Relaxed structures from a DFT study of C on O's site in a stack of monoclinic HfO2(001) between TaN(001) electrodes

They can include metastable forms and reference structures, such as a clean host or a free molecule. Learned potentials proposed many of the starting structures, and made any amorphous part.

A periodic cell (Hf60N65O120Ta65), relaxed in r2SCAN:
310
Lattice="11.465 0 0 0.1213 11.555 0 -0.4724 -0.1275 27.6599" pbc="T T T"
N 3.848 3.552 0.015
Ta 5.3 8.232 0.002
N 7.358 9.016 0.011
Ta 2.623 10.203 0.026
Ta 6.727 11.204 0.005
Ta 11.367 0.115 0.063
Ta 8.796 2.33 0.053
Ta 1.74 3.259 0.101
Ta 5.967 3.801 0.11
Ta 10.231 4.689 0.144
Ta 7.618 6.783 0.052
Ta 0.98 7.423 0.139
Ta 9.709 9.332 0.111
N 9.281 11.526 0.106
N 8.092 4.427 0.174
N 0.956 5.237 0.151
Ta 3.167 5.75 0.229
N 3.092 7.945 0.234
Ta 6.19 1.689 1.983
Ta 5.798 6.418 2.034
Ta 9.932 7.343 2.043
Ta 0.304 9.74 2.026
N 11.398 0.492 2.128
Ta 10.688 2.676 2.065
Ta 4.623 10.753 2.075
N 6.919 11.111 2.145
Ta 9.232 0.087 2.248
Ta 2.151 0.695 2.159
N 8.386 2.057 2.191
N 1.457 3.027 2.202
Ta 3.597 3.721 2.208
N 5.984 3.996 2.229
N 10.345 4.98 2.225
N 7.947 6.599 2.176
N 5.157 8.54 2.174
Ta 7.411 8.827 2.196
N 2.494 9.978 2.17
N 4.1 1.475 2.312
Ta 8.205 4.21 2.347
Ta 1.143 5.3 2.308
N 3.877 5.834 2.259
N 0.584 7.55 2.305
Ta 2.763 7.694 2.276
N 9.523 9.521 2.311
N 0.453 9.739 4.247
Ta 11.117 0.422 4.307
N 1.918 1.008 4.334
N 6.334 1.814 4.288
N 10.899 2.599 4.325
N 3.917 3.541 4.34
Ta 10.114 4.548 4.296
N 8.057 5.012 4.304
Ta 7.784 7.021 4.31
N 9.989 7.336 4.313
N 7.47 9.255 4.263
Ta 2.557 10.373 4.309
N 4.657 10.495 4.253
N 8.799 0.058 4.449
Ta 8.553 2.199 4.409
Ta 1.704 3.286 4.357
Ta 6.193 3.941 4.353
N 0.645 5.174 4.352
Ta 3.361 5.799 4.388
N 5.598 6.241 4.355
N 3.009 8.052 4.403
Ta 5.364 8.407 4.367
Ta 9.748 9.611 4.42
Ta 6.7 11.225 4.421
Ta 4.205 1.198 4.507
Ta 0.769 7.34 4.466
Ta 8.159 4.306 6.295
N 10.335 4.734 6.411
Ta 1.036 5.211 6.447
N 8.014 6.687 6.441
Ta 7.267 8.808 6.356
Ta 0.197 10.052 6.446
N -0.045 0.682 6.487
Ta 2.232 0.819 6.517
N 1.436 3.045 6.491
Ta 3.578 3.871 6.482
N 5.966 4.046 6.523
N 3.791 6.015 6.542
Ta 10.142 6.922 6.503
Ta 2.691 7.818 6.512
N 0.567 8.003 6.503
N 5.013 8.491 6.499
N 9.506 9.342 6.528
N 2.479 10.123 6.452
Ta 4.68 10.655 6.489
N 7.038 11.016 6.527
Ta 6.251 1.59 6.579
N 4.128 1.864 6.585
N 8.343 2.197 6.634
Ta 10.539 2.575 6.552
Ta 5.814 6.354 6.632
Ta 9.051 0.051 6.675
N 8.14 4.443 8.509
Ta 10.186 4.963 8.541
Ta 3.021 5.852 8.541
Ta 0.596 7.233 8.514
Ta 11.156 0.51 8.6
Ta 4.306 0.909 8.573
Ta 1.9 3.207 8.589
N 3.858 3.825 8.616
Ta 6.025 4.224 8.641
Ta 7.719 6.617 8.638
N 9.895 7.165 8.638
Ta 5.438 8.373 8.573
N 7.411 8.856 8.573
Ta 9.582 9.473 8.62
N 0.118 9.784 8.628
Ta 2.086 10.383 8.561
N 4.789 10.393 8.582
Ta 6.984 11.108 8.644
N 2.046 1.026 8.672
Ta 8.461 1.968 8.747
N 2.636 8.131 8.738
N 6.277 1.765 8.85
N 10.511 2.743 8.79
N 0.942 5.09 8.768
N 5.451 6.23 8.929
N 9.033 -0.017 9.021
O 10.063 5.043 10.581
O 5.145 8.251 10.617
O 1.733 10.191 10.639
O 4.188 0.065 10.684
O 0.017 1.27 10.661
O 2.368 3.074 10.67
O 6.325 4.199 10.738
O 3.145 6.164 10.702
O 0.424 7.396 10.654
O 9.477 8.915 10.655
O 6.878 10.698 10.666
Hf 2.269 8.157 10.813
O 7.697 6.691 10.855
Hf 10.509 3.104 11.028
Hf 5.753 6.211 11.134
Hf 9.943 6.952 11.461
Hf 3.398 1.606 11.557
Hf 5.104 10.013 11.625
Hf 7.17 2.578 11.708
Hf 8.432 10.114 11.815
Hf 2.503 4.683 11.941
Hf 0.537 11.332 11.894
O 5.209 2.156 12.186
O 0.518 4.312 12.23
O 9.979 11.262 12.195
O 3.357 9.032 12.305
O 9.173 2.791 12.618
O 4.469 5.011 12.715
O 2.182 0.473 12.755
O 6.742 9.647 12.944
O 7.542 0.644 13.004
O 9.718 5.515 13.119
O 5.667 7.179 13.062
O 2.97 2.952 13.21
O 9.034 8.389 13.167
O 0.838 9.713 13.174
O 6.898 3.652 13.46
O 2.19 6.012 13.497
O 4.626 10.882 13.474
O -0.057 1.203 13.556
Hf 0.145 5.547 13.929
Hf 9.405 0.925 13.957
Hf 4.905 3.273 14.014
Hf 2.727 10.099 14.003
Hf 7.212 7.895 14.12
Hf 8.63 4.281 14.341
Hf 4.06 6.508 14.313
Hf 10.9 8.754 14.298
Hf 6.385 11.257 14.446
Hf 1.617 1.906 14.462
O 9.885 10.603 14.702
O 0.769 3.722 14.849
O 7.712 6.069 14.802
O 3.258 8.351 14.825
O 5.432 1.523 14.89
O 9.484 2.55 15.334
O 0.354 7.163 15.333
O 2.584 0.233 15.386
O 4.962 4.883 15.351
O 7.24 9.51 15.424
O 7.946 0.499 15.669
O 3.409 2.803 15.74
O 10.265 5.082 15.658
O 5.736 7.427 15.699
O 1.217 9.691 15.666
O 9.766 8.461 16.108
O 7.507 3.909 16.189
O 2.976 6.189 16.157
O 5.271 10.855 16.207
O 0.636 1.598 16.281
Hf 11.184 3.413 16.622
Hf 6.607 5.711 16.623
Hf 2.064 8.006 16.572
Hf 8.969 10.339 16.583
Hf 4.277 1.131 16.662
Hf 7.999 2.132 17.036
Hf 10.33 6.716 16.995
Hf 5.79 9.059 17.047
Hf 1.264 11.314 17.017
Hf 3.439 4.441 17.054
O 10.704 11.078 17.337
O 8.333 6.382 17.43
O 3.788 8.703 17.439
O 6.018 1.745 17.522
O 1.454 4.075 17.479
O 0.759 7 17.94
O 3.005 0.082 18.007
O 9.895 2.374 18.012
O 5.34 4.7 18.021
O 7.679 9.323 17.968
O 1.511 9.457 18.229
O 8.312 0.24 18.258
O 10.635 4.829 18.279
O 6.084 7.156 18.335
O 3.764 2.556 18.379
O 9.971 7.68 18.84
O 0.759 0.786 18.931
O 7.645 3.17 18.888
O 3.076 5.49 18.86
O 5.417 10.13 18.857
Hf 10.218 0.495 19.217
Hf 7.976 7.415 19.247
Hf 3.409 9.766 19.199
Hf 5.647 2.838 19.328
Hf 1.06 5.159 19.263
Hf 0.25 8.425 19.585
Hf 7.151 10.822 19.61
Hf 2.462 1.584 19.72
Hf 9.401 3.818 19.676
Hf 4.81 6.117 19.704
O 10.584 10.122 19.826
O 8.468 5.616 20.103
O 3.969 7.967 20.078
O 6.214 1.111 20.223
O 1.571 3.417 20.191
O 1.186 6.797 20.526
O 7.99 9.116 20.503
O 3.516 11.44 20.597
O 10.286 2.138 20.663
O 5.708 4.457 20.679
O 1.949 9.361 20.751
O 8.716 0.1 20.861
O 10.985 4.73 20.902
O 6.525 6.986 21.014
O 4.198 2.443 21.078
O 3.634 5.757 21.506
O 10.687 8.103 21.507
O 6.105 10.538 21.482
O 1.505 1.315 21.552
O 8.266 3.431 21.621
Hf 9.71 9.85 21.745
Hf 2.746 7.612 21.773
Hf 0.43 3.059 21.934
Hf 7.394 5.24 21.907
Hf 5.117 0.804 22.036
O 0.036 10.85 22.127
Hf 2.125 10.976 22.122
Hf 6.447 8.731 22.162
Hf 8.715 1.567 22.27
Hf 10.827 6.27 22.443
Hf 4.212 4.117 22.501
O 4.513 8.166 22.75
O 8.891 5.999 22.977
O 8.308 8.896 22.987
O 6.834 1.349 23.096
O 2.256 3.407 23.071
O 1.49 6.687 23.201
O 3.993 11.171 23.195
O 5.919 5.035 23.297
O 2.274 9.111 23.251
O 10.443 2.006 23.356
O -0.008 4.497 23.382
O 9.17 11.286 23.435
O 4.539 2.211 23.739
O 1.576 0.431 24.046
Hf -0.392 -0.064 24.073
O 6.147 9.457 24.085
O 10.807 7.083 24.32
O 3.586 5.065 24.371
Hf 4.095 9.378 24.403
O -0.311 9.623 24.477
Hf 1.59 5.016 24.563
Hf 2.723 1.874 24.718
Hf 1.052 8.265 24.721
Hf 7.956 10.105 24.651
Hf 6.125 1.834 25.228
Hf 5.311 5.784 25.331
Hf 10.195 2.737 25.527
O 1.237 3.124 25.534
Hf 9.217 6.697 25.465
O 8.222 2.236 25.562
O 7.219 6.416 25.569
O 4.574 7.768 25.558
O 6.766 11.391 25.634
O 5.728 3.784 25.722
O 9.849 4.739 25.684
O 8.915 8.814 25.724
O 2.414 9.534 25.677
O 10.661 0.673 25.81
O 1.482 6.554 25.9
N -0.007 9.388 27.397
N 6.093 1.646 27.47
N 5.017 5.856 27.51
N 4.295 10.413 27.524
N 1.564 0.747 27.632
Ta 3.804 1.182 27.608
N 10.554 2.511 27.585
N 9.473 6.854 27.559
